Relaxed surfaces of Ga2O3 (R-3c)

Miller indices refer to the conventional cell with roughly a = 5.0 Å, c = 13.4 Å. A slab's termination, or an adsorbate's site, needn't be the most stable one. Unless it was free, the lattice is the bulk crystal's, which may come from another functional.

A (0001) slab (12 Ga and 18 O atoms), relaxed in r2SCAN:
30
Lattice="4.9846 0 0 -2.4923 4.3168 0 0 0 26.7882" pbc="T T F"
Ga 0 0 7.682
O 1.768 0.061 7.779
O 4.048 1.501 7.779
O 1.661 2.755 7.779
Ga 0 2.878 8.666
Ga 2.492 1.439 9.017
O 0.774 1.542 10.018
O -1.544 2.875 10.018
O 0.77 4.216 10.018
Ga 0 0 10.895
Ga 0 2.878 11.433
O -0.749 1.316 12.278
O 1.727 3.01 12.278
O -0.978 4.308 12.278
Ga 2.492 1.439 13.071
Ga 0 0 13.717
O 3.241 0.123 14.511
O 0.978 1.448 14.511
O 3.257 2.745 14.511
Ga 0 2.878 15.355
Ga 2.492 1.439 15.893
O -0.77 1.539 16.77
O 1.544 2.881 16.77
O -0.774 4.214 16.77
Ga 0 0 17.771
Ga 0 2.878 18.122
O 0.724 1.378 19.009
O -1.661 3 19.009
O 0.937 4.255 19.009
Ga 2.492 1.439 19.106

A (01-15) slab (20 Ga and 30 O atoms), relaxed in r2SCAN:
50
Lattice="4.9846 0 0 2.4923 8.4757 0 0 0 25.1051" pbc="T T F"
O 2.855 4.577 6.743
O 7.008 7.862 6.926
Ga 2.688 6.231 7.462
Ga 4.792 1.027 7.571
O 5.539 2.696 7.877
Ga 2.285 3.458 8.032
O 3.08 1.586 8.101
O 4.357 6.809 8.136
Ga 2.314 0.026 8.766
O 1.735 5.313 8.978
O 0.623 0.615 9.318
O 4.018 4.181 9.642
Ga 5.011 5.808 9.613
Ga 5.052 2.636 9.83
O 5.736 7.725 10.178
O 1.784 3.046 10.38
Ga 2.516 4.875 10.79
O 3.469 6.574 10.855
Ga 2.456 8.206 10.875
O 4.213 1.653 11.25
O 5.763 5.47 11.511
Ga 2.492 2.167 11.907
O 1.506 0.515 11.997
Ga 4.959 7.305 12.063
O 3.277 4.025 12.402
O 6.693 7.891 12.703
Ga 5.01 4.612 13.042
O 0.986 2.926 13.108
Ga 4.985 1.274 13.198
O 4.207 6.447 13.594
O 3.264 1.788 13.855
Ga 2.529 3.711 14.23
O 6.501 5.343 14.25
Ga 2.468 7.042 14.315
O 0.708 0.395 14.725
O 4.233 4.192 14.928
Ga 2.425 0.805 15.275
Ga 4.958 6.108 15.492
O 5.951 7.735 15.463
O 1.869 2.826 15.788
O 3.249 6.604 16.128
Ga 5.163 3.415 16.339
O 4.397 1.855 17.004
O 5.613 5.107 16.969
Ga 2.7 8.459 17.073
O 1.938 0.745 17.228
Ga 2.685 2.415 17.534
Ga 2.297 5.686 17.643
O 2.961 4.055 18.179
O 7.114 7.34 18.362

A (01-12) slab (12 Ga and 18 O atoms), relaxed in r2SCAN:
30
Lattice="4.9846 0 0 0 5.3251 0 0 0 23.4098" pbc="T T F"
O 1.749 0.77 6.999
O 0.743 3.432 6.999
Ga 0.167 1.659 7.412
Ga 2.325 4.322 7.412
O 4.02 0.187 7.974
O 3.457 2.85 7.974
Ga 2.532 1.354 8.787
Ga 4.945 4.016 8.787
O 0.778 2.094 9.225
O 1.715 4.757 9.225
O 3.263 1.199 10.577
O 4.214 3.861 10.577
Ga 0.004 1.964 10.954
Ga 2.488 4.626 10.954
O 0.986 0.494 11.705
O 1.506 3.157 11.705
Ga 2.488 1.687 12.455
Ga 0.004 4.35 12.455
O 4.214 2.452 12.833
O 3.263 5.115 12.833
O 1.715 1.557 14.185
O 0.778 4.22 14.185
Ga 4.945 2.298 14.623
Ga 2.532 4.96 14.623
O 4.02 0.802 15.436
O 3.457 3.464 15.436
Ga 2.325 1.992 15.998
Ga 0.167 4.655 15.998
O 1.749 0.219 16.41
O 0.743 2.881 16.41

A (10-11) slab (12 Ga and 18 O atoms), relaxed in r2SCAN:
30
Lattice="4.9846 0 0 -2.4923 4.7059 0 0 0 25.8293" pbc="T T F"
O 3.586 2.101 6.846
Ga 0.109 1.523 7.602
O 1.339 0.15 7.689
Ga 2.846 3.253 8.032
O 1.016 3.034 8.305
O 4.246 0.753 9.163
Ga 0.08 4.608 9.226
O -1.364 3.247 9.808
Ga 0.02 1.881 10.44
O 1.793 1.173 10.583
O 0.815 3.612 11.037
Ga 2.542 2.921 11.409
O 3.994 1.547 11.973
Ga 2.496 0.192 12.241
O -1.707 4.141 12.668
O 1.707 1.885 13.161
Ga -0.003 1.128 13.589
O 0.991 4.479 13.856
Ga 2.442 3.105 14.421
O -0.815 2.414 14.792
O 0.7 0.147 15.247
Ga -0.02 4.145 15.389
O 1.364 2.779 16.021
Ga -0.08 1.418 16.603
O 3.231 0.567 16.667
O -1.016 2.992 17.524
Ga 2.139 2.773 17.797
O 1.153 1.17 18.14
Ga -0.109 4.503 18.228
O 1.399 3.925 18.984
